Relaxed structures from a DFT study of an O vacancy near the interface of amorphous SiO2 on amorphous InGaZnO4

They can include metastable forms and reference structures, such as a clean host or a free molecule. Learned potentials proposed many of the starting structures, and made any amorphous part.

A reaction's end (Ga20HIn20O149Si35Zn20, charge +1), relaxed in r2SCAN:
245
Lattice="11 0 0 0 11 0 0 0 26.3236" pbc="T T T"
O 6.849 4.585 0.028
O 7.585 10.012 0.147
Si 9.278 10.136 0.083
O 4.613 10.32 0.277
O 6.669 1.945 0.39
O 9.704 0.604 0.457
O 1.526 7.523 0.507
O 4.593 3.827 0.578
Zn 0.467 5.834 0.559
Ga 6.249 0.209 0.697
Zn 8.791 2.203 0.664
O 2.091 2.587 0.722
O 1.922 10.47 0.782
In 5.399 5.847 0.952
O 9.578 6.051 1.057
O 6.722 7.463 1.18
O 9.967 9.09 1.151
Ga 0.854 8.87 1.836
Zn 2.975 3.971 1.956
In 8.705 7.602 2.01
In 1.792 1.119 2.17
O 9.015 3.334 2.198
O 1.059 4.865 2.233
Zn 4.506 9.559 2.444
O 6.072 10.934 2.474
O 4.301 5.526 2.706
O 2.546 8.575 2.789
Ga 10.623 3.806 2.9
O 10.84 7.62 3.134
O 0.65 10.418 3.112
O 3.445 0.05 3.207
O 6.001 3.028 3.161
O 0.444 2.229 3.368
O 3.148 2.646 3.392
Zn 7.854 2.685 3.561
Zn 3.559 7.134 3.642
Ga 5.56 4.668 3.825
O 8.133 8.626 3.774
In 4.988 1.345 3.887
Zn 0.773 6.068 3.888
Zn 7.37 10.413 3.855
O 7.033 5.806 4.033
O 5.004 8.418 4.006
Ga 2.191 9.979 4.093
O 8.544 0.941 4.236
O 10.237 4.786 4.514
In 10.637 0.751 4.617
Zn 6.623 7.591 4.689
In 9.943 8.309 4.898
O 2.385 6.313 4.953
Ga 2.531 2.369 5.115
O 6.066 0.03 5.199
O 1.782 0.693 5.316
O 7.324 3.319 5.544
O 4.778 4.785 5.489
In 8.275 5.22 5.646
O 2.635 9.14 5.645
O 4.269 2.096 5.838
Zn 4.924 9.474 5.755
O 10.714 9.975 5.754
O 1.823 3.738 6.151
Zn 10.84 3.85 6.22
O 0.219 7.172 6.228
In 7.972 1.376 6.314
O 10.156 2.025 6.261
Ga 3.12 5.083 6.263
O 8.586 7.304 6.259
Ga 1.967 7.655 6.505
Ga 5.627 3.601 6.69
O 6.046 7.991 6.667
O 8.163 10.46 7.202
In 1.954 10.624 7.169
O 9.512 4.954 7.382
O 3.158 6.527 7.433
O 4.208 10.246 7.414
Ga 4.505 1.064 7.499
O 6.156 1.913 7.488
Ga 7.581 8.685 7.524
O 6.637 5.008 7.616
Zn 10.041 10.046 7.564
Ga 10.094 6.817 7.675
O 4.011 4.028 7.936
Zn 5.311 6.672 8.002
O 2.769 1.389 8.072
O 1.715 8.739 8.226
Zn 10.45 1.861 8.28
O 8.528 2.33 8.341
O 0.334 0.152 8.402
O 9.331 8.376 8.497
Ga 2.496 3.089 8.609
Ga 7.967 4.12 8.673
O 0.665 3.367 8.839
O 0.394 6.275 8.928
Ga 6.823 1.505 9.231
O 6.857 9.042 9.248
In 4.809 9.623 9.409
O 5.083 0.715 9.487
In 2.328 7.041 9.46
O 4.433 7.618 9.542
Ga 10.78 4.748 9.728
O 6.67 3.249 9.909
Zn 4.948 4.245 9.882
O 8.94 4.943 10.041
Zn 1.137 9.728 9.962
In 8.616 9.751 10.175
O 3.323 3.027 10.339
O 7.774 0.63 10.523
O 6.138 5.784 10.579
O 3.348 5.638 10.69
O 3.054 10.137 10.732
O 10.509 10.337 10.77
In 3.579 1.121 11.116
O 1.468 8.028 11.199
O 9.801 2.405 11.39
O 0.549 4.914 11.412
Ga 4.763 6.661 11.41
Ga 7.806 5.744 11.451
Zn 2.379 4.187 11.57
In 7.707 2.408 11.736
Ga 10.738 0.862 11.8
H 6.864 9.236 11.845
O 1.476 1.494 11.977
O 5.633 1.77 12.105
O 7.787 9.328 12.129
O 4.822 8.344 12.293
Zn 10.449 3.774 12.603
O 7.553 4.272 12.615
In 0.466 6.746 12.569
In 2.767 9.004 12.691
Zn 8.407 7.544 12.896
O 4.658 5.526 13.151
O 3.659 0.686 13.302
O 9.944 10.896 13.279
O 10.199 8.219 13.399
O 2.509 4.051 13.508
O 2.343 6.769 13.479
Zn 8.008 10.921 13.465
Si 5.219 1.141 13.555
O 10.218 5.414 13.68
O 6.095 10.719 13.748
O 1.279 9.853 13.821
O 8.21 1.835 13.885
Ga 5.569 8.913 13.933
In 1.944 1.942 13.991
Si 3.217 5.479 13.962
Si 10.707 9.646 14.028
O 10.847 2.515 14.052
In 6.087 4.106 14.071
O 6.997 7.875 14.434
O 5.373 2.294 14.652
O 3.947 9.021 14.776
Si 9.439 2.332 14.857
Si 9.773 5.261 15.242
O 9.025 3.82 15.405
O 6.366 5.434 15.519
O 3.473 5.553 15.548
O 10.117 9.746 15.554
O 8.779 6.47 15.673
Si 7.179 6.775 15.688
O 2.247 1.988 15.943
O 9.705 1.322 16.083
O 0.121 5.327 16.122
Si 3.954 9.62 16.308
O 5.284 10.547 16.367
O 7.828 10.621 16.589
Si 9.44 10.805 16.584
O 2.645 10.467 16.676
O 4.504 3.652 17.012
O 6.648 7.499 17.034
Si 3.673 5.027 17.064
Si 2.458 1.018 17.185
Si 6.463 0.088 17.332
O 4.183 8.431 17.357
O 6.314 1.695 17.467
Si 0.629 5.299 17.649
O 2.186 4.847 17.703
Si 4.98 2.468 17.989
O 4.574 6.01 17.992
Si 5.312 7.44 17.963
O 3.768 1.401 18.077
O 10.032 10.615 18.064
O 1.199 1.106 18.18
O 0.497 6.809 18.244
O 10.664 4.313 18.498
O 6.372 10.455 18.815
Si 10.903 0.631 18.984
O 9.975 1.909 19.345
O 5.33 3.085 19.445
O 5.804 7.962 19.426
O 2.492 7.899 19.628
Si 1.015 7.232 19.709
Si 10.343 3.41 19.801
Si 5.783 9.508 19.977
O 4.218 9.796 20.293
O 0.355 10.904 20.337
O 0.041 8.294 20.448
O 3.099 4.068 20.451
O 1.113 5.886 20.59
O 0.661 3.335 20.74
Si 4.672 3.839 20.696
O 9.118 4.025 20.688
O 5.317 5.311 20.92
Si 3.222 8.663 20.862
Si 1.705 4.492 21.126
Si 0.53 9.616 21.27
O 6.569 9.753 21.355
O 2.072 9.398 21.722
O 3.981 7.547 21.764
O 4.881 2.969 22.04
Si 5.005 6.354 22.114
Si 8.778 3.938 22.267
O 7.476 3.024 22.528
O 6.424 6.993 22.504
O 10.711 9.849 22.621
O 1.889 4.702 22.713
O 8.503 5.407 22.943
O 8.853 8.048 22.86
Si 6.64 10.368 22.865
O 5.986 0.842 22.966
Si 6.044 2.443 23.023
O 10.098 3.407 23.032
O 8.227 10.599 23.143
Si 7.84 6.86 23.225
O 4.371 5.506 23.366
Si 9.369 9.498 23.398
Si 2.903 5.046 23.909
O 5.964 9.409 23.959
O 5.722 2.963 24.526
Si 10.522 3.442 24.597
O 2.377 6.345 24.747
O 0.691 2.348 24.823
O 2.94 3.686 24.796
O 7.609 6.895 24.846
O 9.693 9.489 24.978
O 2.818 9.106 25.095
O 2.959 0.937 25.175
O 10.878 4.936 25.184
Si 2.196 2.384 25.435
O 9.097 3.192 25.371
In 8.7 5.277 25.724
Si 2.747 7.591 25.72
In 6.249 8.408 25.673
Si 3.061 10.488 25.942
Si 5.896 3.269 26.1
O 4.304 7.327 26.231

A reaction's end (Ga20HIn20O149Si35Zn20, charge +1), relaxed in r2SCAN:
245
Lattice="11 0 0 0 11 0 0 0 26.3236" pbc="T T T"
Si 9.322 10.109 0.101
O 7.628 9.989 0.168
O 4.714 10.282 0.156
O 6.724 1.91 0.423
O 9.764 0.571 0.484
O 1.562 7.481 0.513
Zn 8.829 2.163 0.649
O 4.651 3.774 0.609
Zn 0.474 5.798 0.577
Ga 6.28 0.172 0.722
O 2.16 2.526 0.746
O 2.033 10.427 0.806
In 5.426 5.815 0.942
O 9.573 6.022 1.026
O 6.697 7.465 1.151
O 10.014 9.05 1.151
In 8.68 7.584 1.931
Ga 0.911 8.779 1.858
Zn 3.009 3.913 1.973
In 1.847 1.04 2.185
O 9.039 3.269 2.209
O 1.072 4.775 2.213
O 6.056 10.852 2.491
Zn 4.583 9.453 2.596
O 4.303 5.46 2.687
O 2.665 8.507 2.806
Ga 10.676 3.681 2.879
O 10.933 7.537 3.09
O 0.695 10.305 3.14
O 6 2.915 3.176
O 3.481 10.985 3.278
O 0.462 2.098 3.366
O 3.147 2.589 3.436
Zn 7.85 2.555 3.509
Zn 3.647 7.056 3.701
O 8.17 8.603 3.686
Ga 5.555 4.577 3.796
O 7.015 5.704 3.933
Zn 0.8 5.973 3.878
Zn 7.387 10.344 3.852
In 5 1.273 3.973
Ga 2.231 9.891 4.116
O 8.55 0.875 4.248
O 5.107 8.306 4.159
O 10.334 4.62 4.507
In 10.634 0.66 4.652
Zn 6.804 7.492 4.803
In 9.973 8.243 4.81
O 2.409 6.214 4.934
Ga 2.513 2.277 5.142
O 6.133 10.963 5.252
O 1.743 0.613 5.376
In 8.38 5.035 5.422
O 4.762 4.657 5.461
O 7.297 3.228 5.575
O 2.645 9.078 5.677
O 10.566 9.907 5.802
O 4.214 1.961 5.899
O 8.604 7.054 5.915
Zn 4.985 9.408 5.866
O 0.219 7.073 6.139
O 1.833 3.634 6.242
In 7.935 1.295 6.339
O 10.129 1.918 6.311
Zn 10.844 3.725 6.296
Ga 3.128 5.012 6.255
Ga 1.941 7.582 6.48
Ga 5.622 3.556 6.723
O 6.151 7.987 6.793
In 1.945 10.553 7.22
O 9.455 4.846 7.33
O 3.16 6.478 7.395
O 6.101 1.863 7.533
Ga 10.01 6.703 7.519
O 4.208 10.183 7.515
O 8.089 10.533 7.485
Ga 4.459 1.009 7.604
O 6.548 4.974 7.653
Zn 9.975 9.925 7.656
Ga 7.484 8.787 7.781
O 3.981 3.981 7.929
Zn 5.321 6.603 7.988
O 2.719 1.323 8.216
O 1.631 8.664 8.176
Zn 10.374 1.756 8.347
O 9.198 8.19 8.321
O 8.477 2.289 8.384
O 0.299 0.052 8.465
Ga 2.417 3.096 8.521
Ga 7.93 4.106 8.622
O 0.581 3.322 8.815
O 0.371 6.225 8.811
Ga 6.792 1.489 9.262
In 2.305 7.008 9.382
O 4.421 7.559 9.476
O 6.789 9.014 9.493
O 5.016 0.714 9.611
In 4.738 9.59 9.614
Ga 10.727 4.75 9.657
O 6.636 3.261 9.89
Zn 4.897 4.186 9.936
Zn 0.953 9.662 9.943
O 8.897 4.982 9.966
O 3.176 3.092 10.316
In 8.307 9.765 10.643
O 7.575 0.683 10.703
O 3.288 5.651 10.687
O 6.146 5.729 10.71
O 2.895 10.117 10.709
O 10.296 10.27 10.788
In 3.222 1.132 10.938
O 1.427 8.039 11.09
O 9.721 2.372 11.27
O 0.366 4.96 11.416
Ga 7.888 5.852 11.393
Ga 4.732 6.676 11.351
Zn 2.247 4.256 11.557
In 7.677 2.527 11.714
Ga 10.602 0.832 11.767
O 1.303 1.505 11.92
O 4.761 8.427 12.042
O 5.691 2.494 12.356
In 0.394 6.864 12.419
Zn 10.107 3.828 12.492
O 7.565 9.425 12.571
O 7.953 4.406 12.657
In 2.771 8.978 12.697
Zn 8.355 7.675 12.93
O 3.604 1.075 13.061
O 4.58 5.58 13.129
O 9.916 10.972 13.327
O 2.268 6.87 13.446
O 10.213 8.254 13.425
Si 5.119 1.481 13.541
O 2.293 4.222 13.518
Ga 5.797 9.145 13.47
O 5.959 0.074 13.576
Zn 7.932 0.083 13.631
O 1.274 9.927 13.726
In 1.847 2.035 13.921
In 6.077 4.122 13.917
O 10.585 5.383 13.925
Si 3.157 5.582 13.949
O 8.189 1.973 13.992
O 10.776 2.692 13.985
Si 10.717 9.707 14.018
H 0.444 4.931 14.105
O 6.816 7.784 14.319
O 4.137 9.194 14.49
O 5.162 2.458 14.799
Si 9.461 2.42 14.911
Si 9.757 5.33 15.427
O 6.389 5.348 15.454
O 3.391 5.623 15.541
O 8.725 6.542 15.492
O 9.08 3.883 15.558
Si 7.08 6.762 15.568
O 10.208 9.789 15.57
O 2.115 2.063 15.89
O 9.848 1.376 16.076
Si 4.088 9.708 16.051
O 0.07 5.5 16.303
O 5.411 10.613 16.251
O 2.767 10.559 16.398
O 7.909 10.737 16.509
Si 9.527 10.864 16.577
O 6.659 7.462 16.959
Si 2.495 1.038 17.054
O 4.495 3.76 17.055
Si 3.644 5.108 17.06
O 4.223 8.497 17.104
Si 6.526 0.183 17.255
O 6.363 1.787 17.401
O 2.18 4.895 17.745
Si 0.648 5.391 17.797
Si 5.295 7.532 17.841
O 3.812 1.434 17.927
Si 5.007 2.523 17.931
O 4.513 6.134 17.959
O 1.296 0.973 18.131
O 10.051 10.638 18.076
O 0.549 6.899 18.375
O 10.668 4.394 18.599
O 6.425 10.552 18.742
Si 10.989 0.616 18.976
O 10.091 1.924 19.314
O 5.785 8.077 19.294
O 5.357 3.053 19.428
O 2.58 7.994 19.679
Si 10.374 3.413 19.848
Si 1.13 7.285 19.82
Si 5.844 9.594 19.902
O 4.301 9.901 20.314
O 3.126 3.966 20.445
O 0.412 10.907 20.35
O 1.281 5.905 20.635
O 0.15 8.301 20.601
Si 4.708 3.813 20.68
O 9.125 3.976 20.732
O 0.683 3.356 20.788
O 5.278 5.322 20.88
Si 3.329 8.757 20.904
Si 1.777 4.466 21.151
Si 0.629 9.67 21.344
O 6.679 9.767 21.267
O 4.091 7.62 21.782
O 2.184 9.495 21.776
O 4.954 2.98 22.04
Si 5.055 6.364 22.095
Si 8.825 3.917 22.32
O 6.519 6.93 22.431
O 7.525 3.018 22.607
O 1.965 4.64 22.737
O 10.796 9.898 22.686
Si 6.715 10.347 22.798
O 6.035 0.811 22.913
O 8.927 8.045 22.857
Si 6.085 2.409 23.034
O 8.586 5.396 23.006
O 10.157 3.377 23.053
O 8.293 10.598 23.107
Si 7.9 6.864 23.223
O 4.422 5.525 23.362
Si 9.429 9.501 23.404
Si 2.967 5.03 23.924
O 6.054 9.345 23.862
O 5.733 2.87 24.55
Si 10.583 3.422 24.616
O 2.401 6.329 24.729
O 0.756 2.337 24.847
O 3.005 3.682 24.836
O 7.625 6.91 24.834
O 9.716 9.476 24.987
O 2.842 9.078 25.088
O 3.006 0.913 25.166
O 10.923 4.921 25.187
O 9.153 3.168 25.38
Si 2.263 2.362 25.453
In 6.229 8.43 25.646
In 8.723 5.261 25.668
Si 2.772 7.564 25.713
Si 3.132 10.46 25.925
Si 5.939 3.222 26.112
O 4.327 7.288 26.209
O 6.877 4.558 26.312

A reaction's end (Ga20HIn20O149Si35Zn20, charge +1), relaxed in r2SCAN:
245
Lattice="11 0 0 0 11 0 0 0 26.3236" pbc="T T T"
O 6.88 4.555 0.016
Si 9.321 10.103 0.104
O 4.728 10.296 0.114
O 7.627 9.984 0.179
O 6.72 1.907 0.423
O 9.764 0.572 0.463
O 1.559 7.485 0.519
Zn 8.837 2.169 0.617
O 4.639 3.77 0.584
Zn 0.458 5.802 0.573
Ga 6.279 0.168 0.726
O 2.149 2.526 0.731
O 2.063 10.43 0.816
In 5.41 5.818 0.927
O 9.556 6.038 1.008
O 6.661 7.483 1.156
O 10.011 9.056 1.169
In 8.651 7.594 1.912
Ga 0.925 8.765 1.877
Zn 3.01 3.903 1.964
In 1.877 1.033 2.191
O 9.058 3.256 2.196
O 1.075 4.767 2.202
O 6.062 10.825 2.498
O 4.312 5.447 2.685
Zn 4.608 9.424 2.653
O 2.707 8.493 2.826
Ga 10.696 3.657 2.872
O 10.968 7.52 3.093
O 6.017 2.895 3.178
O 0.723 10.285 3.151
O 3.503 10.972 3.311
O 0.475 2.073 3.363
O 3.157 2.579 3.439
Zn 7.87 2.527 3.489
Zn 3.673 7.036 3.732
O 8.178 8.584 3.688
Ga 5.566 4.562 3.789
O 7.027 5.683 3.932
Zn 0.825 5.953 3.88
Zn 7.412 10.33 3.854
In 5.027 1.255 3.989
Ga 2.25 9.875 4.139
O 8.565 0.864 4.249
O 5.136 8.28 4.228
O 10.364 4.586 4.51
In 10.648 0.644 4.66
Zn 6.84 7.465 4.848
In 9.986 8.219 4.801
O 2.425 6.192 4.951
Ga 2.541 2.257 5.155
O 6.174 10.955 5.276
O 1.753 0.602 5.4
In 8.408 4.994 5.393
O 4.778 4.636 5.456
O 7.31 3.2 5.592
O 2.645 9.063 5.707
O 10.541 9.891 5.799
O 4.245 1.94 5.911
O 8.62 7.009 5.891
Zn 5.039 9.39 5.919
O 0.226 7.055 6.138
O 10.124 1.9 6.318
O 1.86 3.609 6.269
Zn 10.866 3.697 6.307
Ga 3.156 5.005 6.275
In 7.931 1.26 6.357
Ga 1.944 7.562 6.506
Ga 5.65 3.547 6.721
O 6.195 7.989 6.885
In 1.978 10.533 7.248
O 9.455 4.815 7.326
O 3.163 6.464 7.424
Ga 10.012 6.673 7.51
O 4.244 10.178 7.544
O 8.109 10.533 7.548
Ga 4.496 1.003 7.629
O 6.125 1.874 7.59
O 6.558 4.956 7.675
Zn 9.996 9.888 7.665
O 3.998 3.969 7.915
Ga 7.505 8.801 7.891
Zn 5.351 6.611 8.066
O 2.751 1.303 8.231
O 1.614 8.65 8.2
Zn 10.386 1.719 8.338
O 9.219 8.155 8.327
O 8.499 2.269 8.429
O 0.315 0.027 8.472
Ga 2.425 3.079 8.495
Ga 7.969 4.087 8.602
O 0.588 3.288 8.809
O 0.378 6.191 8.792
Ga 6.824 1.522 9.344
In 2.278 7.007 9.415
O 4.38 7.615 9.49
O 6.84 9.032 9.619
O 5.056 0.712 9.655
Ga 10.772 4.722 9.678
In 4.764 9.61 9.664
O 6.676 3.307 9.946
Zn 4.916 4.202 9.859
O 8.928 4.97 9.97
Zn 0.939 9.66 9.981
O 3.224 3.079 10.274
O 6.128 5.867 10.536
O 3.34 5.646 10.658
O 2.873 10.129 10.717
O 7.619 0.74 10.805
In 8.312 9.815 10.819
O 10.305 10.343 10.825
In 3.226 1.141 10.945
O 1.403 8.025 11.156
Ga 7.775 5.688 11.291
Ga 4.721 6.719 11.339
O 9.758 2.489 11.398
O 0.523 4.963 11.365
Zn 2.361 4.229 11.552
Ga 10.62 0.903 11.809
In 7.72 2.579 11.841
H 8.486 7.039 11.819
O 1.324 1.59 11.941
O 4.774 8.469 12.047
O 5.687 2.43 12.365
In 0.47 6.791 12.547
Zn 10.485 3.831 12.596
O 7.649 4.511 12.685
In 2.765 9.027 12.705
O 7.626 9.374 12.75
O 3.611 0.985 13.061
O 4.623 5.638 13.111
O 9.921 0.021 13.356
Si 5.112 1.435 13.543
O 2.454 4.166 13.488
O 2.329 6.881 13.491
Zn 8.489 7.794 13.55
O 10.344 8.331 13.488
Ga 5.781 9.13 13.519
O 5.98 0.048 13.628
O 10.205 5.514 13.64
Zn 7.937 0.11 13.776
O 1.331 10.074 13.753
Si 3.201 5.573 13.949
In 1.924 2.022 13.975
O 8.219 2.022 14.019
In 5.964 4.112 13.963
O 10.859 2.657 14.089
Si 10.785 9.808 14.059
O 6.672 7.707 14.409
O 4.106 9.191 14.506
O 5.092 2.416 14.805
Si 9.488 2.482 14.951
Si 9.761 5.402 15.207
O 8.664 6.602 15.433
O 9.108 3.962 15.52
O 3.476 5.594 15.532
O 6.381 5.244 15.561
O 10.255 9.877 15.608
Si 7.007 6.68 15.652
O 2.132 2.006 15.948
O 9.796 1.448 16.149
O 0.061 5.628 16.119
Si 4.067 9.665 16.078
O 5.388 10.574 16.27
O 7.892 10.745 16.444
O 2.749 10.496 16.472
Si 9.509 10.921 16.605
Si 2.486 0.982 17.117
O 4.426 3.706 17.094
Si 3.611 5.076 17.065
O 6.649 7.373 17.056
O 4.228 8.431 17.096
Si 6.515 0.158 17.248
O 6.332 1.757 17.413
O 2.102 4.907 17.646
Si 0.584 5.464 17.638
Si 5.26 7.477 17.897
O 3.802 1.375 17.997
Si 4.979 2.485 17.967
O 4.459 6.086 18.009
O 9.969 10.687 18.121
O 1.274 0.917 18.18
O 0.55 6.957 18.27
O 10.589 4.494 18.474
O 6.472 10.494 18.722
Si 10.928 0.667 19.005
O 10.069 2.019 19.247
O 5.741 8.054 19.338
O 5.355 3.039 19.448
O 2.579 8.066 19.593
Si 10.341 3.523 19.749
Si 1.13 7.346 19.717
Si 5.853 9.586 19.906
O 4.316 9.936 20.3
O 3.123 4.002 20.425
O 0.281 10.994 20.417
O 0.142 8.364 20.492
O 1.306 5.987 20.562
O 0.659 3.464 20.674
Si 4.7 3.828 20.682
O 9.113 4.062 20.683
Si 3.313 8.796 20.85
O 5.28 5.335 20.871
Si 1.765 4.541 21.089
Si 0.593 9.697 21.313
O 6.692 9.773 21.264
O 4.043 7.636 21.731
O 2.162 9.547 21.7
O 4.936 3.001 22.049
Si 5.016 6.39 22.069
Si 8.815 3.95 22.271
O 6.473 6.962 22.43
O 7.523 3.029 22.539
O 1.921 4.692 22.686
O 10.807 9.825 22.697
Si 6.729 10.363 22.792
O 6.052 0.829 22.893
O 8.893 8.04 22.859
Si 6.093 2.428 23.013
O 10.148 3.411 23.01
O 8.541 5.405 22.993
O 8.31 10.604 23.103
Si 7.854 6.871 23.22
O 4.373 5.553 23.33
Si 9.423 9.483 23.409
Si 2.921 5.049 23.89
O 6.062 9.368 23.857
O 5.769 2.892 24.536
Si 10.562 3.433 24.58
O 2.364 6.339 24.721
O 0.732 2.347 24.827
O 2.969 3.692 24.794
O 7.58 6.907 24.832
O 9.704 9.453 24.994
O 2.832 9.085 25.083
O 2.986 0.92 25.15
O 10.9 4.927 25.175
O 9.128 3.17 25.338
Si 2.24 2.37 25.434
In 8.708 5.267 25.65
In 6.201 8.447 25.642
Si 2.756 7.569 25.703
Si 3.136 10.47 25.913
Si 5.943 3.223 26.107
O 4.313 7.283 26.185

A reaction's end (Ga20HIn20O149Si35Zn20, charge +1), relaxed in r2SCAN:
245
Lattice="11 0 0 0 11 0 0 0 26.3236" pbc="T T T"
O 6.881 4.549 0.025
Si 9.317 10.102 0.102
O 4.709 10.29 0.147
O 7.623 9.983 0.185
O 6.715 1.904 0.423
O 9.762 0.57 0.459
O 1.56 7.48 0.52
Zn 8.832 2.166 0.614
O 4.635 3.769 0.582
Zn 0.461 5.8 0.571
Ga 6.273 0.166 0.73
O 2.141 2.527 0.734
O 2.038 10.425 0.816
In 5.412 5.813 0.934
O 9.562 6.032 1.017
O 6.677 7.469 1.154
O 10.012 9.056 1.163
In 8.664 7.592 1.923
Ga 0.917 8.775 1.87
Zn 3.004 3.906 1.964
In 1.854 1.037 2.19
O 9.054 3.255 2.191
O 1.07 4.772 2.208
O 6.051 10.844 2.504
Zn 4.585 9.445 2.631
O 4.302 5.453 2.686
O 2.68 8.504 2.826
Ga 10.685 3.669 2.877
O 10.947 7.53 3.092
O 6.008 2.909 3.183
O 0.703 10.3 3.152
O 3.483 10.983 3.305
O 0.47 2.089 3.377
O 3.15 2.59 3.441
Zn 7.857 2.535 3.48
Zn 3.657 7.048 3.722
O 8.17 8.603 3.685
Ga 5.557 4.574 3.796
O 7.019 5.697 3.929
Zn 0.811 5.965 3.879
Zn 7.393 10.345 3.864
In 5.007 1.27 3.986
Ga 2.23 9.887 4.139
O 5.116 8.298 4.199
O 8.549 0.881 4.258
O 10.347 4.601 4.512
In 10.633 0.66 4.668
Zn 6.819 7.483 4.824
In 9.974 8.233 4.804
O 2.412 6.207 4.949
Ga 2.518 2.273 5.15
O 6.147 10.971 5.276
O 1.74 0.615 5.403
In 8.395 5.017 5.402
O 4.769 4.661 5.463
O 7.289 3.228 5.601
O 2.64 9.076 5.705
O 10.555 9.899 5.798
O 4.224 1.96 5.911
O 8.602 7.034 5.895
Zn 5.002 9.407 5.897
O 0.214 7.067 6.142
O 10.107 1.92 6.325
O 1.84 3.625 6.265
Zn 10.847 3.72 6.319
Ga 3.138 5.017 6.273
In 7.919 1.296 6.364
Ga 1.932 7.577 6.506
Ga 5.637 3.57 6.729
O 6.168 8.001 6.842
In 1.958 10.548 7.25
O 9.435 4.843 7.336
O 3.153 6.479 7.422
Ga 10.005 6.691 7.519
O 4.223 10.2 7.536
O 8.111 10.546 7.513
Ga 4.474 1.024 7.619
O 6.104 1.894 7.596
O 6.529 4.974 7.707
Zn 9.991 9.903 7.657
Ga 7.488 8.815 7.832
O 3.977 3.983 7.914
Zn 5.324 6.636 8.037
O 2.733 1.317 8.244
O 1.603 8.66 8.201
Zn 10.363 1.74 8.347
O 9.197 8.175 8.321
O 8.477 2.308 8.442
O 0.298 0.047 8.471
Ga 2.408 3.098 8.502
Ga 7.944 4.128 8.649
O 0.571 3.308 8.814
O 0.37 6.205 8.801
Ga 6.787 1.551 9.352
In 2.275 7.013 9.42
O 4.38 7.627 9.481
O 6.805 9.068 9.547
In 4.738 9.628 9.645
O 5.033 0.728 9.665
Ga 10.752 4.74 9.691
Zn 4.912 4.249 9.847
O 6.652 3.323 9.979
O 8.918 4.997 10.009
Zn 0.923 9.644 9.984
O 3.211 3.082 10.277
O 3.388 5.644 10.629
O 6.18 5.88 10.574
In 8.297 9.85 10.714
O 2.846 10.113 10.706
O 7.62 0.787 10.797
O 10.296 10.348 10.814
In 3.167 1.131 10.905
O 1.383 7.996 11.158
Ga 7.89 6.078 11.253
Ga 4.759 6.737 11.321
O 9.782 2.502 11.425
O 0.547 4.975 11.367
Zn 2.404 4.264 11.551
Ga 10.608 0.883 11.827
In 7.75 2.645 11.813
O 1.308 1.581 11.969
O 4.76 8.467 12.059
O 5.761 2.518 12.474
In 0.363 6.793 12.546
Zn 10.702 3.746 12.613
O 7.56 9.471 12.629
O 7.614 4.63 12.691
In 2.747 8.974 12.708
O 3.638 1.004 13
Zn 8.385 7.733 12.978
O 4.559 5.647 13.119
H 8.386 4.814 13.258
O 9.908 0.003 13.364
O 2.414 4.156 13.488
O 2.236 6.863 13.516
O 10.229 8.304 13.462
Ga 5.805 9.139 13.517
Si 5.113 1.448 13.558
O 5.982 0.077 13.678
Zn 7.939 0.143 13.694
O 10.131 5.419 13.663
O 1.286 9.99 13.736
In 1.972 1.991 13.999
O 8.253 2.061 13.989
In 5.815 4.129 14.042
Si 3.136 5.577 13.959
O 10.903 2.609 14.131
Si 10.733 9.75 14.052
O 6.831 7.746 14.329
O 4.13 9.178 14.507
O 4.957 2.404 14.833
Si 9.512 2.458 14.967
Si 9.792 5.38 15.278
O 6.446 5.315 15.494
O 3.469 5.564 15.532
O 9.137 3.927 15.561
O 8.746 6.566 15.608
Si 7.112 6.746 15.608
O 10.252 9.837 15.611
O 2.118 2.036 15.976
O 0.16 5.552 16.101
Si 4.07 9.668 16.077
O 9.786 1.404 16.15
O 5.397 10.558 16.297
O 2.758 10.529 16.429
O 7.897 10.709 16.489
Si 9.512 10.875 16.611
O 6.628 7.462 16.968
Si 2.496 0.993 17.121
O 4.484 3.72 17.091
Si 3.643 5.075 17.075
O 4.181 8.441 17.11
Si 6.527 0.149 17.267
O 6.349 1.754 17.399
Si 0.627 5.429 17.643
O 2.153 4.897 17.694
Si 5.272 7.505 17.857
O 3.816 1.387 17.993
Si 5.004 2.483 17.966
O 4.509 6.096 17.983
O 10.002 10.652 18.122
O 1.3 0.9 18.197
O 0.552 6.927 18.262
O 10.624 4.457 18.466
O 6.463 10.53 18.76
Si 10.945 0.641 19.006
O 10.082 1.991 19.245
O 5.765 8.064 19.304
O 5.369 3.028 19.452
O 2.572 8.038 19.593
Si 10.36 3.494 19.745
Si 1.121 7.323 19.713
Si 5.849 9.581 19.91
O 4.306 9.912 20.297
O 3.136 4.006 20.431
O 0.294 10.974 20.423
O 0.135 8.345 20.486
O 1.289 5.966 20.564
O 0.675 3.436 20.676
Si 4.712 3.817 20.685
O 9.13 4.038 20.672
Si 3.309 8.768 20.846
O 5.304 5.318 20.877
Si 1.77 4.526 21.091
Si 0.593 9.673 21.314
O 6.676 9.752 21.279
O 4.046 7.611 21.722
O 2.16 9.511 21.705
O 4.938 2.986 22.051
Si 5.024 6.373 22.071
Si 8.821 3.937 22.259
O 6.471 6.962 22.442
O 7.529 3.016 22.531
O 1.923 4.683 22.688
O 10.808 9.808 22.697
Si 6.726 10.353 22.8
O 6.053 0.821 22.903
O 8.894 8.03 22.856
Si 6.099 2.42 23.014
O 10.152 3.404 23.008
O 8.543 5.396 22.969
O 8.31 10.593 23.097
Si 7.86 6.857 23.215
O 4.378 5.537 23.331
Si 9.422 9.473 23.406
Si 2.925 5.039 23.891
O 6.06 9.369 23.876
O 5.777 2.894 24.535
Si 10.56 3.429 24.578
O 2.372 6.33 24.724
O 0.729 2.342 24.828
O 2.97 3.682 24.795
O 7.593 6.89 24.829
O 9.694 9.447 24.992
O 2.832 9.079 25.09
O 2.982 0.913 25.16
O 10.898 4.922 25.176
O 9.125 3.167 25.334
Si 2.236 2.365 25.437
In 6.216 8.431 25.646
In 8.71 5.26 25.663
Si 2.76 7.562 25.707
Si 3.125 10.463 25.923
Si 5.941 3.221 26.107
O 4.317 7.28 26.191
